Relaxed structures from a DFT study of these cases:
- pentakis(dimethylamido)tantalum adsorbed on a full inhibitor layer of bis(dimethylamino)dimethylsilane (bound by SiMe2(NMe2)2 + H* → SiC4H12N* + C2H7N; 0.7 per nm²) on methylated amorphous SiO2 (a model of SiOCH), with 2.8 Si-CH3 and 1.4 OH per nm²
- the reaction O-H* + Ta(NMe2)5 → O-Ta(NMe2)4* + HNMe2 (Ta(NMe2)5 = pentakis(dimethylamido)tantalum) at a full inhibitor layer of bis(dimethylamino)dimethylsilane (bound by SiMe2(NMe2)2 + H* → SiC4H12N* + C2H7N; 0.7 per nm²) on methylated amorphous SiO2 (a model of SiOCH), with 2.8 Si-CH3 and 1.4 OH per nm²
- the reaction O-[C4H12NSi]* + Ta(NMe2)5 → O-Ta(NMe2)4* + [C4H12NSi]NMe2 (Ta(NMe2)5 = pentakis(dimethylamido)tantalum) at a full inhibitor layer of bis(dimethylamino)dimethylsilane (bound by SiMe2(NMe2)2 + H* → SiC4H12N* + C2H7N; 0.7 per nm²) on methylated amorphous SiO2 (a model of SiOCH), with 2.8 Si-CH3 and 1.4 OH per nm²

They can include metastable forms and reference structures, such as a clean host or a free molecule. Learned potentials proposed many of the starting structures, and made any amorphous part.

A slab (C18H61N6O56Si30Ta), relaxed in r2SCAN+rVV10 with the first 34 atoms held:
172
Lattice="12.0481 0 0 -0.1842 12.0409 0 0 0 30" pbc="T T F"
H 6.495 8.504 6
H 1.397 2.37 6.221
H 5.891 4.253 6.189
H 11.44 11.547 6.236
O 0.269 11.591 6.618
O 0.771 2.226 6.933
O 8.161 3.645 7.092
H 10.633 4.226 7.212
Si 6.606 3.958 7.436
Si 6.571 8.685 7.449
Si 0.771 0.764 7.654
O 7.192 10.182 7.744
H 2.94 4.14 7.884
Si 9.444 3.98 8.027
O 5.941 2.668 8.148
O 7.549 7.546 8.092
O 5.076 8.57 8.086
O 2.237 0.405 8.21
O 6.488 5.182 8.481
O 9.145 0.083 8.704
O 11.695 0.874 8.784
O 9.067 5.368 8.81
O 3.884 10.753 8.875
O 9.703 2.679 8.951
Si 7.654 6.183 8.968
Si 7.948 10.878 9.001
Si 3.326 0.06 9.346
Si 10.2 1.178 9.301
Si 4.285 9.267 9.312
O 8.806 9.659 9.647
O 2.968 8.441 9.835
O 6.863 11.426 10.101
O 5.329 9.28 10.562
O 2.308 11.819 10.685
Si 3.01 4.301 9.33
O 3.009 5.895 9.467
O 4.473 1.164 9.663
Si 5.363 2.517 9.668
O 4.378 3.745 9.989
O 1.795 3.605 10.151
O 7.31 6.469 10.517
Si 2.85 7.024 10.582
O 6.535 2.64 10.803
O 10.325 1.087 10.904
Si 9.211 9.49 11.212
O 1.409 6.788 11.296
O 10.686 10.044 11.485
O 11.728 3.254 11.554
O 4.139 7.029 11.58
Si 1.3 3.313 11.668
O 9.025 7.978 11.72
Si 7.094 11.469 11.712
Si 10.466 2.328 11.934
O 9.041 3.155 11.875
Si 4.97 8.4 11.917
Si 7.573 2.42 12.031
Si 7.68 7.1 11.952
Si 2.02 0.293 12.138
O 7.923 0.855 12.052
O 8.186 10.363 12.094
O 1.978 1.928 12.205
O 0.334 11.828 12.36
O 6.412 7.971 12.519
O 1.688 4.569 12.651
O 5.867 11.257 12.741
Si 1.159 6.117 12.759
Si 11.441 10.606 12.799
O 3.969 9.242 12.862
O 8.014 5.971 13.031
O 0.266 9.34 13.291
O 2.775 11.624 13.252
O 10.755 1.808 13.423
O 11.701 6.12 13.372
O 7.056 2.765 13.53
H 9.211 3.889 13.731
O 1.935 7.167 13.744
O 10.416 11.236 13.905
Si 3.36 10.278 13.954
Si 1.138 8.474 14.349
Si 5.971 11.247 14.405
Si 10.296 0.695 14.507
O 9.172 4.276 14.616
Si 8.503 5.769 14.574
H 8.278 10.344 14.588
O 8.732 0.978 14.785
O 6.181 0.737 14.917
Si 7.355 1.858 14.891
Si 11.301 6.479 14.95
H 7.038 9.134 14.9
O 2.262 9.505 14.874
O 4.553 10.674 14.946
H 2.855 1.905 14.958
H 1.138 2.329 15.02
O 9.709 6.805 14.97
C 7.313 10.178 15.057
H 6.218 5.458 15.364
O 0.071 7.848 15.394
C 1.995 2.026 15.625
C 7.082 6.029 15.706
H 6.806 7.085 15.703
H 11.338 4.187 15.843
O 11.101 0.917 15.862
H 4.138 7.187 15.908
H 0.859 4.995 16.025
C 11.824 5.131 16.087
H 7.413 10.348 16.131
N 1.718 0.774 16.311
H 2.229 2.851 16.32
H 3.762 0.334 16.485
C 7.258 2.757 16.485
H 6.382 3.403 16.535
H 2.563 6.642 16.483
H 8.149 3.347 16.688
H 7.303 5.747 16.737
C 3.634 6.66 16.734
H 4 5.631 16.751
H 0.008 10.136 16.842
Si 0.16 0.57 17.025
C 2.86 0.329 17.101
H 11.586 5.393 17.121
H 3.764 9.268 17.181
H 7.151 2.001 17.268
H 5.858 8.619 17.364
H 2.522 11.347 17.449
C 11.808 10.865 17.615
H 4.163 3.254 17.838
H 2.237 8.637 17.801
H 7.539 8.683 17.925
H 10.765 10.702 17.902
H 3.052 0.972 17.975
H 11.978 2.813 18.04
N 3.856 7.308 18.005
C 3.323 8.658 17.981
H 2.174 4.535 18.059
C 6.492 8.887 18.207
C 11.888 1.786 18.402
H 6.414 9.975 18.366
H 0.375 10.648 18.492
H 10.887 1.666 18.823
C 4.455 3.52 18.867
H 5.542 3.535 18.916
H 7.859 6.317 18.888
H 3.503 9.168 18.929
H 7.974 4.553 19.062
C 2.467 4.786 19.089
H 0.561 1.657 19.215
N 3.91 4.8 19.253
H 2.034 5.759 19.334
N 6.111 8.152 19.388
H 4.084 2.708 19.513
C 7.754 5.494 19.595
Ta 4.816 6.591 19.632
H 2.007 4.032 19.745
N 6.433 5.484 20.177
H 8.051 8.319 20.243
H 8.53 5.606 20.368
C 6.994 8.499 20.489
H 6.899 9.566 20.738
H 6.611 3.472 20.848
H 4.332 9.205 21.094
C 6.342 4.476 21.214
N 3.839 7.167 21.264
H 6.752 7.919 21.382
H 5.33 4.418 21.616
C 3.735 8.543 21.719
H 2.691 8.889 21.693
H 3.122 5.255 21.763
H 7.028 4.71 22.042
C 3.098 6.277 22.139
H 2.046 6.589 22.216
H 4.088 8.641 22.756
H 3.517 6.285 23.155

A slab (C18H61N6O56Si30Ta), relaxed in r2SCAN+rVV10 with the first 34 atoms held:
172
Lattice="12.0481 0 0 -0.1842 12.0409 0 0 0 30" pbc="T T F"
H 6.495 8.504 6
H 1.397 2.37 6.221
H 5.891 4.253 6.189
H 11.44 11.547 6.236
O 0.269 11.591 6.618
O 0.771 2.226 6.933
O 8.161 3.645 7.092
H 10.633 4.226 7.212
Si 6.606 3.958 7.436
Si 6.571 8.685 7.449
Si 0.771 0.764 7.654
O 7.192 10.182 7.744
H 2.94 4.14 7.884
Si 9.444 3.98 8.027
O 5.941 2.668 8.148
O 7.549 7.546 8.092
O 5.076 8.57 8.086
O 2.237 0.405 8.21
O 6.488 5.182 8.481
O 9.145 0.083 8.704
O 11.695 0.874 8.784
O 9.067 5.368 8.81
O 3.884 10.753 8.875
O 9.703 2.679 8.951
Si 7.654 6.183 8.968
Si 7.948 10.878 9.001
Si 3.326 0.06 9.346
Si 10.2 1.178 9.301
Si 4.285 9.267 9.312
O 8.806 9.659 9.647
O 2.968 8.441 9.835
O 6.863 11.426 10.101
O 5.329 9.28 10.562
O 2.308 11.819 10.685
Si 3.012 4.302 9.33
O 3.011 5.896 9.47
O 4.474 1.163 9.663
Si 5.365 2.516 9.669
O 4.378 3.744 9.99
O 1.794 3.611 10.15
O 7.312 6.464 10.519
Si 2.851 7.025 10.584
O 6.536 2.636 10.807
O 10.329 1.088 10.904
Si 9.208 9.484 11.212
O 1.414 6.79 11.304
O 10.686 10.034 11.474
O 11.727 3.263 11.555
O 4.139 7.033 11.584
Si 1.299 3.32 11.667
O 9.022 7.973 11.724
Si 7.097 11.468 11.712
Si 10.469 2.328 11.935
O 9.044 3.155 11.878
Si 4.969 8.404 11.92
O 7.934 0.851 12.05
Si 7.579 2.415 12.033
Si 7.676 7.097 11.956
Si 2.013 0.298 12.133
O 8.185 10.358 12.096
O 1.97 1.931 12.201
O 0.328 11.825 12.349
O 6.41 7.972 12.519
O 1.693 4.57 12.654
O 5.87 11.266 12.741
Si 1.169 6.119 12.769
Si 11.443 10.596 12.786
O 3.971 9.25 12.866
O 8.001 5.975 13.048
O 2.767 11.635 13.249
O 0.272 9.33 13.272
O 10.765 1.801 13.419
O 11.711 6.122 13.38
O 7.069 2.753 13.536
H 9.217 3.897 13.732
O 1.944 7.168 13.757
O 10.416 11.22 13.892
Si 3.353 10.29 13.95
Si 1.14 8.479 14.346
Si 5.969 11.245 14.405
Si 10.318 0.68 14.501
O 9.184 4.282 14.618
Si 8.51 5.773 14.585
H 8.276 10.349 14.674
O 8.757 0.967 14.794
H 7.031 9.108 14.778
O 6.207 0.727 14.933
Si 7.381 1.846 14.896
H 2.878 1.892 14.929
O 2.253 9.521 14.87
O 4.538 10.702 14.942
H 1.154 2.288 14.969
Si 11.308 6.488 14.955
O 9.717 6.812 14.969
C 7.28 10.135 15.052
O 0.071 7.862 15.394
H 6.24 5.472 15.474
C 2.016 2.037 15.59
H 6.853 7.105 15.735
O 11.151 0.886 15.84
H 11.402 4.189 15.827
C 7.123 6.047 15.757
H 0.879 5.061 16.092
C 11.837 5.15 16.102
H 7.293 10.205 16.142
H 2.235 2.902 16.235
H 4.047 7.639 16.183
N 1.761 0.822 16.348
H 3.804 0.379 16.527
C 7.287 2.754 16.484
H 6.416 3.408 16.519
H 8.18 3.341 16.685
H 7.394 5.799 16.785
H 0.162 10.154 16.897
Si 0.195 0.586 17.031
H 5.448 8.376 16.985
H 3.886 9.215 16.955
H 11.538 5.39 17.126
C 4.369 8.235 17.054
C 2.912 0.441 17.156
H 3.783 5.417 17.205
H 7.17 2.008 17.274
H 4.334 3.746 17.443
H 2.133 6.933 17.57
C -0.164 10.883 17.64
H 2.573 11.498 17.604
C 3.812 4.592 17.916
H 7.952 8.787 17.896
H 10.835 10.678 17.872
H 3.124 1.163 17.964
H 11.91 2.832 18.008
H 2.78 4.251 18.098
N 4.016 7.602 18.301
H 6.042 10.183 18.308
C 11.847 1.808 18.382
C 2.575 7.486 18.414
H 2.106 8.482 18.416
H 0.409 10.711 18.554
H 6.949 4.337 18.664
H 10.838 1.658 18.777
H 8.269 7.379 18.919
C 7.855 8.385 18.917
H 8.539 5.04 19.016
N 4.459 4.987 19.148
H 0.5 1.715 19.217
H 2.29 6.972 19.334
C 5.941 9.727 19.304
N 6.474 8.375 19.35
H 5.169 3.014 19.501
C 7.586 4.708 19.464
H 8.477 9.02 19.566
H 4.883 9.74 19.569
Ta 5.233 6.793 19.704
C 4.608 3.818 20
H 6.482 10.375 20.01
H 7.835 3.862 20.125
N 6.928 5.766 20.185
H 3.621 3.404 20.256
H 5.125 4.071 20.926
H 8.733 6.566 20.98
H 2.997 5.594 21.35
C 7.741 6.211 21.3
N 4.362 7.191 21.439
H 7.257 7.027 21.838
H 5.543 8.875 21.878
H 7.908 5.387 22.011
C 3.275 6.415 22.008
H 2.387 7.043 22.168
C 4.721 8.301 22.303
H 3.867 8.977 22.449
H 3.561 5.994 22.983
H 5.029 7.941 23.295

A slab (C18H61N6O56Si30Ta), relaxed in r2SCAN+rVV10 with the first 34 atoms held:
172
Lattice="12.0481 0 0 -0.1842 12.0409 0 0 0 30" pbc="T T F"
H 6.495 8.504 6
H 1.397 2.37 6.221
H 5.891 4.253 6.189
H 11.44 11.547 6.236
O 0.269 11.591 6.618
O 0.771 2.226 6.933
O 8.161 3.645 7.092
H 10.633 4.226 7.212
Si 6.606 3.958 7.436
Si 6.571 8.685 7.449
Si 0.771 0.764 7.654
O 7.192 10.182 7.744
H 2.94 4.14 7.884
Si 9.444 3.98 8.027
O 5.941 2.668 8.148
O 7.549 7.546 8.092
O 5.076 8.57 8.086
O 2.237 0.405 8.21
O 6.488 5.182 8.481
O 9.145 0.083 8.704
O 11.695 0.874 8.784
O 9.067 5.368 8.81
O 3.884 10.753 8.875
O 9.703 2.679 8.951
Si 7.654 6.183 8.968
Si 7.948 10.878 9.001
Si 3.326 0.06 9.346
Si 10.2 1.178 9.301
Si 4.285 9.267 9.312
O 8.806 9.659 9.647
O 2.968 8.441 9.835
O 6.863 11.426 10.101
O 5.329 9.28 10.562
O 2.308 11.819 10.685
Si 3.013 4.301 9.33
O 3.011 5.896 9.467
O 4.473 1.164 9.663
Si 5.365 2.516 9.669
O 4.38 3.745 9.99
O 1.798 3.606 10.152
O 7.309 6.469 10.517
Si 2.851 7.024 10.582
O 6.537 2.637 10.805
O 10.326 1.086 10.904
Si 9.211 9.487 11.211
O 1.412 6.787 11.298
O 10.689 10.036 11.481
O 11.729 3.257 11.55
O 4.139 7.031 11.582
Si 1.301 3.314 11.668
O 9.024 7.975 11.721
Si 7.096 11.469 11.712
Si 10.468 2.329 11.932
O 9.042 3.156 11.872
Si 4.97 8.402 11.918
Si 7.577 2.418 12.032
Si 7.678 7.1 11.952
Si 2.019 0.294 12.138
O 7.928 0.853 12.053
O 8.187 10.361 12.093
O 1.976 1.929 12.207
O 0.332 11.827 12.357
O 6.412 7.973 12.52
O 1.689 4.568 12.654
O 5.868 11.261 12.742
Si 1.162 6.116 12.762
Si 11.442 10.602 12.794
O 3.971 9.244 12.865
O 8.007 5.971 13.034
O 0.272 9.339 13.287
O 2.773 11.627 13.254
O 10.759 1.808 13.419
O 11.704 6.121 13.373
O 7.066 2.761 13.533
H 9.212 3.896 13.731
O 1.938 7.168 13.746
O 10.41 11.23 13.895
Si 3.36 10.281 13.956
Si 1.141 8.475 14.348
Si 5.974 11.246 14.406
Si 10.31 0.691 14.503
O 9.175 4.283 14.616
Si 8.503 5.775 14.575
H 8.278 10.34 14.588
O 8.749 0.977 14.796
O 6.196 0.735 14.922
Si 7.37 1.854 14.895
Si 11.3 6.484 14.949
H 7.036 9.125 14.875
O 2.264 9.506 14.876
O 4.552 10.681 14.948
H 2.888 1.965 14.96
H 1.169 2.379 15.031
O 9.709 6.814 14.963
C 7.311 10.167 15.05
H 6.217 5.478 15.382
O 0.07 7.853 15.392
C 2.031 2.079 15.632
C 7.091 6.037 15.72
H 6.826 7.096 15.733
O 11.142 0.911 15.842
H 11.334 4.194 15.848
H 0.85 5.006 16.047
H 4.121 7.21 15.969
C 11.814 5.14 16.095
H 7.404 10.32 16.126
N 1.764 0.824 16.318
H 2.264 2.903 16.329
H 3.81 0.391 16.498
C 7.271 2.761 16.485
H 6.399 3.413 16.525
H 2.541 6.648 16.513
H 8.164 3.347 16.688
H 7.322 5.741 16.744
H 3.985 5.655 16.814
C 3.606 6.679 16.786
H 0.095 10.157 16.809
Si 0.201 0.587 17.012
C 2.908 0.396 17.114
H 11.563 5.404 17.126
H 7.154 2.011 17.272
H 3.648 9.294 17.25
H 5.771 8.693 17.39
H 2.572 11.422 17.483
C -0.166 10.874 17.589
H 2.134 8.602 17.836
H 4.257 3.309 17.859
H 10.844 10.688 17.877
H 3.097 1.057 17.976
H 11.977 2.818 18.039
C 3.214 8.661 18.036
H 7.437 8.839 17.977
H 2.221 4.511 18.145
N 3.795 7.332 18.06
C 6.378 9.006 18.237
C 11.889 1.787 18.391
H 6.254 10.092 18.37
H 0.456 10.66 18.461
H 10.88 1.654 18.788
C 4.575 3.581 18.878
H 5.661 3.658 18.885
H 7.831 6.56 18.875
H 8.057 4.804 19.014
H 3.355 9.168 18.993
H 0.544 1.659 19.218
C 2.53 4.738 19.177
N 3.976 4.823 19.302
N 6.012 8.278 19.429
H 4.278 2.742 19.528
H 2.053 5.675 19.471
C 7.79 5.72 19.569
Ta 4.802 6.653 19.675
H 2.132 3.935 19.814
N 6.482 5.619 20.172
H 8.573 5.864 20.329
H 7.94 8.505 20.295
C 6.878 8.669 20.529
H 6.797 3.609 20.798
H 6.759 9.74 20.75
H 4.191 9.234 21.142
C 6.473 4.586 21.188
N 3.828 7.17 21.326
H 6.642 8.106 21.433
H 5.475 4.458 21.608
C 3.669 8.536 21.795
H 2.607 8.818 21.829
H 3.267 5.216 21.86
H 7.158 4.846 22.009
C 3.183 6.236 22.232
H 2.116 6.474 22.345
H 4.071 8.65 22.812
H 3.637 6.28 23.231

A slab (C18H61N6O56Si30Ta), relaxed in r2SCAN+rVV10 with the first 34 atoms held:
172
Lattice="12.0481 0 0 -0.1842 12.0409 0 0 0 30" pbc="T T F"
H 6.495 8.504 6
H 1.397 2.37 6.221
H 5.891 4.253 6.189
H 11.44 11.547 6.236
O 0.269 11.591 6.618
O 0.771 2.226 6.933
O 8.161 3.645 7.092
H 10.633 4.226 7.212
Si 6.606 3.958 7.436
Si 6.571 8.685 7.449
Si 0.771 0.764 7.654
O 7.192 10.182 7.744
H 2.94 4.14 7.884
Si 9.444 3.98 8.027
O 5.941 2.668 8.148
O 7.549 7.546 8.092
O 5.076 8.57 8.086
O 2.237 0.405 8.21
O 6.488 5.182 8.481
O 9.145 0.083 8.704
O 11.695 0.874 8.784
O 9.067 5.368 8.81
O 3.884 10.753 8.875
O 9.703 2.679 8.951
Si 7.654 6.183 8.968
Si 7.948 10.878 9.001
Si 3.326 0.06 9.346
Si 10.2 1.178 9.301
Si 4.285 9.267 9.312
O 8.806 9.659 9.647
O 2.968 8.441 9.835
O 6.863 11.426 10.101
O 5.329 9.28 10.562
O 2.308 11.819 10.685
Si 3.016 4.293 9.319
O 3.057 5.888 9.456
O 4.476 1.159 9.665
Si 5.359 2.518 9.657
O 4.368 3.735 9.993
O 1.793 3.574 10.105
O 7.348 6.376 10.568
Si 2.863 7.019 10.559
O 6.545 2.692 10.75
O 10.373 1.11 10.899
O 1.401 6.766 11.215
Si 9.181 9.464 11.212
O 10.675 9.965 11.483
Si 1.323 3.301 11.632
O 11.755 3.299 11.559
O 4.11 7.058 11.609
O 9.078 3.223 11.72
O 8.994 7.948 11.696
Si 7.119 11.517 11.726
O 7.962 0.917 11.923
Si 10.47 2.387 11.897
Si 7.635 2.49 11.924
Si 4.968 8.418 11.925
Si 7.676 7.051 12.012
Si 1.956 0.278 12.11
O 8.183 10.374 12.101
O 1.942 1.906 12.201
O 0.277 11.787 12.281
O 6.406 7.97 12.496
O 1.805 4.552 12.577
Si 1.205 6.07 12.665
Si 11.425 10.559 12.778
O 4.024 9.317 12.881
O 5.957 11.379 12.862
O 11.752 5.984 13.265
O 8.001 6.119 13.302
O 0.217 9.3 13.346
O 2.643 11.59 13.251
O 10.71 1.845 13.394
O 7.144 2.848 13.42
O 1.94 7.138 13.66
O 10.423 11.21 13.879
Si 3.299 10.292 13.959
H 9.921 8.401 14.093
H 8.288 9.021 14.189
Si 1.111 8.383 14.339
Si 10.236 0.67 14.4
O 8.634 0.805 14.53
Si 5.857 11.499 14.519
C 9.005 8.377 14.685
Si 7.46 1.938 14.752
Si 8.52 6.6 14.814
H 5.697 6.861 14.773
Si 11.525 6.098 14.903
H 3.956 7.137 14.881
O 2.249 9.419 14.859
O 4.397 10.923 14.946
O 6.118 1.027 14.956
H 5.067 8.49 15.033
O 9.954 5.869 15.149
H 1.372 1.882 15.243
H 4.621 5.035 15.272
C 4.931 7.434 15.287
O 0.069 7.608 15.337
H 2.977 1.191 15.511
H 4.531 3.292 15.529
H 8.033 10.691 15.479
H -0.053 3.818 15.618
H 1.442 4.767 15.574
H 6.731 9.483 15.611
C 6.972 10.545 15.628
H 9.255 8.806 15.658
O 10.955 0.952 15.804
C 0.382 4.797 15.833
H 8.979 3.409 15.856
C 2.031 1.448 15.998
C 4.431 4.269 16.018
O 7.521 6.233 16.021
C 8.03 2.948 16.145
H 3.385 4.361 16.349
H 7.344 3.739 16.428
N 1.427 0.254 16.573
H 11.284 9.939 16.65
H 6.7 10.932 16.616
N 4.984 7.236 16.722
H 2.247 2.222 16.752
H 0.304 4.975 16.909
H 8.22 2.314 17.014
H 2.904 7.518 16.997
H 3.85 9 17.001
H 3.088 11.375 16.957
Si 11.82 0.324 17.051
N 5.343 4.364 17.144
H 7.554 8.435 17.207
H 5.541 2.264 17.272
H 9.465 5.483 17.334
C 3.869 7.947 17.317
C 11.013 10.655 17.428
H 9.921 10.69 17.482
C 2.158 11.614 17.479
Ta 6.339 6.015 17.661
H 1.724 10.674 17.827
C 5.306 3.129 17.905
H 9.471 7.592 18.1
H 11.847 2.492 18.228
H 9.612 3.964 18.215
N 7.451 8.178 18.186
H 4.298 2.959 18.313
C 9.294 5.013 18.297
H 5.693 9.32 18.342
H 2.602 0.185 18.36
H 3.914 7.911 18.404
H 11.376 10.271 18.384
C 11.534 1.476 18.487
H 6.01 3.154 18.733
N 7.902 5.1 18.695
H 3.57 5.324 18.666
H 7.182 10.212 18.738
H 10.48 1.523 18.77
C 8.798 8.12 18.773
C 6.667 9.248 18.818
H 9.958 5.477 19.045
H 9.197 9.122 18.953
H 0.055 1.167 19.368
N 5.346 6.165 19.426
C 3.995 5.661 19.61
H 8.764 7.575 19.716
H 8.107 3.337 19.835
C 7.779 4.384 19.95
H 6.531 9.027 19.873
H 3.332 6.435 20.025
H 6.754 4.379 20.313
H 3.984 4.82 20.321
H 6.87 6.981 20.617
H 8.423 4.821 20.732
C 5.815 6.716 20.676
H 5.242 7.608 20.972
H 5.701 5.989 21.494

A slab (C16H54N5O56Si30Ta), relaxed in r2SCAN+rVV10 with the first 34 atoms held:
162
Lattice="12.0481 0 0 -0.1842 12.0409 0 0 0 30" pbc="T T F"
H 6.495 8.504 6
H 1.397 2.37 6.221
H 5.891 4.253 6.189
H 11.44 11.547 6.235
O 0.269 11.591 6.618
O 0.771 2.226 6.933
O 8.161 3.645 7.092
H 10.633 4.226 7.212
Si 6.606 3.958 7.436
Si 6.571 8.685 7.449
Si 0.771 0.764 7.654
O 7.192 10.182 7.744
H 2.94 4.14 7.884
Si 9.444 3.98 8.027
O 5.941 2.668 8.148
O 7.549 7.546 8.092
O 5.076 8.57 8.086
O 2.237 0.405 8.21
O 6.488 5.182 8.481
O 9.145 0.083 8.704
O 11.695 0.874 8.784
O 9.067 5.368 8.81
O 3.884 10.753 8.875
O 9.703 2.679 8.951
Si 7.654 6.183 8.968
Si 7.948 10.878 9.001
Si 3.326 0.06 9.346
Si 10.2 1.178 9.301
Si 4.285 9.267 9.312
O 8.806 9.659 9.647
O 2.968 8.441 9.835
O 6.863 11.426 10.101
O 5.329 9.28 10.562
O 2.308 11.819 10.685
Si 3.019 4.29 9.325
O 3.029 5.885 9.471
O 4.473 1.163 9.664
Si 5.363 2.517 9.659
O 4.381 3.743 9.991
O 1.811 3.557 10.122
O 7.321 6.364 10.553
Si 2.856 7.022 10.572
O 6.549 2.664 10.759
O 10.369 1.105 10.901
Si 9.188 9.468 11.207
O 1.402 6.777 11.255
O 10.677 9.958 11.521
Si 1.327 3.29 11.646
O 11.76 3.288 11.554
O 4.117 7.055 11.604
O 9.001 7.938 11.621
O 9.077 3.211 11.727
Si 7.113 11.51 11.725
Si 10.473 2.381 11.901
Si 7.637 2.475 11.938
Si 4.989 8.404 11.93
O 7.968 0.901 11.965
Si 7.696 7.042 11.973
Si 1.956 0.264 12.116
O 8.174 10.362 12.095
O 1.947 1.894 12.22
O 0.271 11.789 12.291
O 6.425 7.94 12.499
O 1.792 4.547 12.595
Si 1.2 6.069 12.702
Si 11.423 10.567 12.813
O 5.932 11.375 12.836
O 4.07 9.269 12.942
O 8.102 6.1 13.221
O 2.633 11.539 13.24
O 11.748 5.985 13.316
O 10.721 1.856 13.404
O 7.143 2.849 13.432
O 0.24 9.325 13.395
O 1.947 7.127 13.699
H 10.102 8.38 13.9
O 10.412 11.24 13.897
H 8.505 9.105 13.999
Si 3.313 10.268 13.975
Si 10.257 0.703 14.436
Si 1.122 8.378 14.378
C 9.189 8.427 14.492
Si 5.863 11.471 14.499
O 8.666 0.889 14.631
H 5.287 4.435 14.604
Si 8.569 6.709 14.698
Si 7.429 1.956 14.782
H 5.227 6.177 14.851
O 2.282 9.392 14.897
O 4.393 10.943 14.948
O 6.128 0.991 14.954
Si 11.503 6.106 14.954
H 3.77 5.202 15.115
C 4.861 5.228 15.234
O 9.921 5.909 15.221
H 8.061 10.635 15.322
O 0.08 7.608 15.379
H 6.805 9.382 15.409
H 9.448 8.844 15.466
C 7.01 10.449 15.502
H -0.059 3.813 15.641
H 1.424 4.784 15.644
H 1.466 1.836 15.651
H 2.975 0.927 15.799
O 11.013 0.965 15.825
O 7.384 6.572 15.76
C 0.358 4.795 15.881
H 4.568 7.92 15.934
H 8.761 3.515 16.051
C 7.797 3.024 16.21
C 2.072 1.237 16.334
H 7.045 3.8 16.354
H 4.85 2.961 16.461
H 6.786 10.727 16.538
N 5.214 5.032 16.641
H 4.557 9.497 16.715
H 11.092 9.884 16.723
N 1.327 0.07 16.785
C 4.553 8.421 16.904
H 0.258 4.953 16.958
Si 11.701 0.252 17.138
H 7.867 2.415 17.114
C 4.606 3.805 17.121
H 3.512 3.896 17.134
H 2.869 10.972 17.114
H 2.387 1.881 17.17
H 3.6 8.173 17.398
H 9.671 10.691 17.396
Ta 6.512 6.249 17.545
C 10.761 10.622 17.457
C 1.952 11.254 17.637
H 9.928 7.146 17.697
N 5.694 8.041 17.71
H 1.415 10.336 17.881
H 9.881 4.613 17.976
H 8.448 8.04 18.021
H 4.949 3.566 18.126
H 11.729 2.424 18.314
N 8.306 5.957 18.356
C 9.06 7.197 18.37
C 11.355 1.423 18.547
H 11.007 10.242 18.451
H 3.777 6.035 18.632
H 2.245 11.746 18.58
H 10.281 1.511 18.737
C 9.1 4.815 18.723
H 5.952 9.89 18.682
H 8.476 3.925 18.806
C 5.796 8.828 18.919
N 5.729 5.653 19.34
H 9.416 7.444 19.381
H 11.832 1.095 19.474
C 4.289 5.713 19.54
H 6.63 8.493 19.538
H 4.881 8.753 19.524
H 9.601 4.969 19.691
H 3.872 4.738 19.834
H 4.041 6.419 20.345
H 7.434 5.306 20.507
C 6.353 5.215 20.568
H 6.1 4.17 20.81
H 6.006 5.823 21.418
